Relaxed structures from a DFT study of the reaction Bi (adatom) + Ge (top layer) → Bi (top layer) + Ge (adatom) (an adatom's exchange into the top layer) on clean Ge(001)-2×1

They can include metastable forms and reference structures, such as a clean host or a free molecule. Learned potentials proposed many of the starting structures, and made any amorphous part.

A slab (BiGe112H32, net moment 1 μB), relaxed in r2SCAN+rVV10 with the first 64 atoms held:
145
Lattice="16.001 0 0 0 16.001 0 0 0 25" pbc="T T F"
H 2 0.829 6
H 6 0.829 6
H 10.001 0.829 6
H 14.001 0.829 6
H 2 3.171 6
H 6 3.171 6
H 10.001 3.171 6
H 14.001 3.171 6
H 2 4.829 6
H 6 4.829 6
H 10.001 4.829 6
H 14.001 4.829 6
H 2 7.171 6
H 6 7.171 6
H 10.001 7.171 6
H 14.001 7.171 6
H 2 8.83 6
H 6 8.83 6
H 10.001 8.83 6
H 14.001 8.83 6
H 2 11.172 6
H 6 11.172 6
H 10.001 11.172 6
H 14.001 11.172 6
H 2 12.83 6
H 6 12.83 6
H 10.001 12.83 6
H 14.001 12.83 6
H 2 15.172 6
H 6 15.172 6
H 10.001 15.172 6
H 14.001 15.172 6
Ge 2 2 7
Ge 6 2 7
Ge 10.001 2 7
Ge 14.001 2 7
Ge 2 6 7
Ge 6 6 7
Ge 10.001 6 7
Ge 14.001 6 7
Ge 2 10.001 7
Ge 6 10.001 7
Ge 10.001 10.001 7
Ge 14.001 10.001 7
Ge 2 14.001 7
Ge 6 14.001 7
Ge 10.001 14.001 7
Ge 14.001 14.001 7
Ge 0 2 8.414
Ge 4 2 8.414
Ge 8.001 2 8.414
Ge 12.001 2 8.414
Ge 0 6 8.414
Ge 4 6 8.414
Ge 8.001 6 8.414
Ge 12.001 6 8.414
Ge 0 10.001 8.414
Ge 4 10.001 8.414
Ge 8.001 10.001 8.414
Ge 12.001 10.001 8.414
Ge 0 14.001 8.414
Ge 4 14.001 8.414
Ge 8.001 14.001 8.414
Ge 12.001 14.001 8.414
Ge 4.017 0 9.825
Ge 12.013 -0.001 9.824
Ge 15.936 -0.001 9.827
Ge 4.062 4 9.821
Ge 7.994 4.003 9.834
Ge 12.053 4.002 9.832
Ge 15.976 4.004 9.835
Ge 4.017 7.999 9.82
Ge 7.939 8 9.828
Ge 12.012 7.998 9.818
Ge 15.959 7.99 9.804
Ge 0.002 12.011 9.809
Ge 4.064 12.002 9.821
Ge 7.974 12.004 9.826
Ge 12.041 12 9.823
Ge 7.95 15.996 9.836
Ge 1.969 0.004 11.144
Ge 2.03 4.005 11.143
Ge 1.973 7.999 11.139
Ge 2.033 12.006 11.145
Ge 10.033 4.019 11.176
Ge 9.978 7.975 11.156
Ge 10.012 12.014 11.165
Ge 9.986 15.993 11.169
Ge 5.973 0 11.332
Ge 13.964 0.009 11.333
Ge 6.026 3.999 11.326
Ge 14.013 4.012 11.348
Ge 5.966 7.993 11.328
Ge 13.995 7.959 11.279
Ge 6.02 12.002 11.336
Ge 14.035 12.028 11.279
Ge 1.997 2.005 12.532
Ge 9.995 2.001 12.539
Ge 1.999 6.005 12.537
Ge 1.981 10 12.525
Ge 9.821 9.994 12.503
Ge 2 14.006 12.536
Ge 10.029 6.01 12.588
Ge 14.077 9.993 12.644
Ge 9.991 13.993 12.576
Ge 6.002 2.001 12.791
Ge 13.991 2.005 12.803
Ge 6.007 5.993 12.788
Ge 13.974 6.014 12.824
Ge 5.973 9.993 12.785
Ge 6.003 14.006 12.798
Ge 14.013 13.997 12.786
Ge 11.932 9.978 13.812
Ge 0.085 1.875 14.128
Ge 8.088 1.886 14.133
Ge 3.912 2.125 14.124
Ge 11.901 2.161 14.14
Ge 3.917 5.866 14.129
Ge 0.08 6.132 14.123
Ge 8.08 6.149 14.137
Ge 0.06 9.869 14.118
Ge 3.887 10.119 14.115
Ge 3.913 13.864 14.131
Ge 0.088 14.135 14.129
Ge 8.091 14.108 14.133
Ge 11.894 5.956 14.208
Ge 8.024 9.86 14.162
Ge 11.94 13.958 14.169
Ge 0.983 4.005 14.917
Ge 8.987 4.022 14.91
Ge 2.998 7.989 14.915
Ge 0.965 11.996 14.906
Ge 3.013 15.996 14.912
Ge 10.953 0.059 14.958
Ge 11.028 8.068 15.247
Ge 11.086 11.899 15.277
Ge 8.591 11.984 15.276
Ge 0.621 0.005 15.744
Ge 8.568 0 15.735
Ge 3.373 3.996 15.739
Ge 0.596 8.001 15.737
Ge 3.358 11.985 15.736
Ge 11.361 4.025 15.756
Ge 8.531 8.011 15.78
Bi 12.563 9.972 16.541

A slab (BiGe112H32, net moment 1 μB), relaxed in r2SCAN+rVV10 with the first 64 atoms held:
145
Lattice="16.001 0 0 0 16.001 0 0 0 25" pbc="T T F"
H 2 0.829 6
H 6 0.829 6
H 10.001 0.829 6
H 14.001 0.829 6
H 2 3.171 6
H 6 3.171 6
H 10.001 3.171 6
H 14.001 3.171 6
H 2 4.829 6
H 6 4.829 6
H 10.001 4.829 6
H 14.001 4.829 6
H 2 7.171 6
H 6 7.171 6
H 10.001 7.171 6
H 14.001 7.171 6
H 2 8.83 6
H 6 8.83 6
H 10.001 8.83 6
H 14.001 8.83 6
H 2 11.172 6
H 6 11.172 6
H 10.001 11.172 6
H 14.001 11.172 6
H 2 12.83 6
H 6 12.83 6
H 10.001 12.83 6
H 14.001 12.83 6
H 2 15.172 6
H 6 15.172 6
H 10.001 15.172 6
H 14.001 15.172 6
Ge 2 2 7
Ge 6 2 7
Ge 10.001 2 7
Ge 14.001 2 7
Ge 2 6 7
Ge 6 6 7
Ge 10.001 6 7
Ge 14.001 6 7
Ge 2 10.001 7
Ge 6 10.001 7
Ge 10.001 10.001 7
Ge 14.001 10.001 7
Ge 2 14.001 7
Ge 6 14.001 7
Ge 10.001 14.001 7
Ge 14.001 14.001 7
Ge 0 2 8.414
Ge 4 2 8.414
Ge 8.001 2 8.414
Ge 12.001 2 8.414
Ge 0 6 8.414
Ge 4 6 8.414
Ge 8.001 6 8.414
Ge 12.001 6 8.414
Ge 0 10.001 8.414
Ge 4 10.001 8.414
Ge 8.001 10.001 8.414
Ge 12.001 10.001 8.414
Ge 0 14.001 8.414
Ge 4 14.001 8.414
Ge 8.001 14.001 8.414
Ge 12.001 14.001 8.414
Ge 4.026 0.002 9.835
Ge 7.949 0.004 9.829
Ge 12.007 0.006 9.826
Ge 15.943 0.001 9.82
Ge 4.047 3.993 9.808
Ge 7.99 3.999 9.819
Ge 12.064 3.995 9.82
Ge 15.986 4 9.823
Ge 4.005 8.008 9.812
Ge 7.963 7.998 9.823
Ge 12.034 8.003 9.814
Ge 15.945 8.001 9.821
Ge 4.063 12.001 9.829
Ge 7.986 11.999 9.833
Ge 12.028 11.995 9.842
Ge 15.979 12.002 9.827
Ge 1.971 0.002 11.144
Ge 2.029 3.999 11.143
Ge 10.033 3.976 11.144
Ge 1.972 8.002 11.146
Ge 10.004 8.005 11.143
Ge 2.027 12.005 11.144
Ge 9.973 0.01 11.165
Ge 10 11.981 11.203
Ge 5.988 0.009 11.348
Ge 13.974 0.01 11.316
Ge 6.011 3.97 11.289
Ge 14.032 3.996 11.326
Ge 5.971 8.025 11.289
Ge 13.984 7.997 11.327
Ge 6.032 12.014 11.343
Ge 14.012 12.002 11.326
Ge 1.996 2.002 12.536
Ge 2.016 6 12.533
Ge 10.163 5.989 12.478
Ge 1.995 10.004 12.532
Ge 1.999 14.004 12.536
Ge 9.959 14.009 12.548
Ge 9.961 2.007 12.567
Ge 9.98 9.958 12.579
Ge 5.935 5.998 12.674
Ge 6.014 2.016 12.817
Ge 13.987 1.997 12.789
Ge 14.017 5.993 12.784
Ge 5.982 9.995 12.794
Ge 14.012 10.004 12.785
Ge 6.015 14.013 12.819
Ge 14.012 14.012 12.774
Ge 8.11 6.021 13.795
Ge 0.078 1.869 14.127
Ge 3.912 2.135 14.127
Ge 11.903 2.163 14.128
Ge 11.948 5.839 14.134
Ge 3.931 5.873 14.135
Ge 0.1 6.121 14.118
Ge 0.089 9.867 14.131
Ge 11.911 9.979 14.09
Ge 3.902 10.139 14.131
Ge 3.912 13.879 14.129
Ge 11.917 14.013 14.098
Ge 0.085 14.133 14.13
Ge 8.095 1.955 14.187
Ge 8.068 9.976 14.15
Ge 8.103 14.159 14.158
Ge 3.011 0.007 14.916
Ge 10.951 0.08 14.938
Ge 0.992 3.993 14.917
Ge 3.021 8.002 14.914
Ge 0.98 12.002 14.917
Ge 8.922 4.083 15.214
Ge 8.725 7.886 15.336
Ge 11.181 12.003 15.267
Ge 8.731 12.052 15.3
Ge 0.619 0.003 15.743
Ge 3.391 4.001 15.746
Ge 0.627 7.988 15.738
Ge 3.372 12.011 15.746
Ge 8.574 0.041 15.769
Ge 11.456 4.015 15.766
Bi 11.49 7.929 15.842
Ge 7.629 5.889 16.393
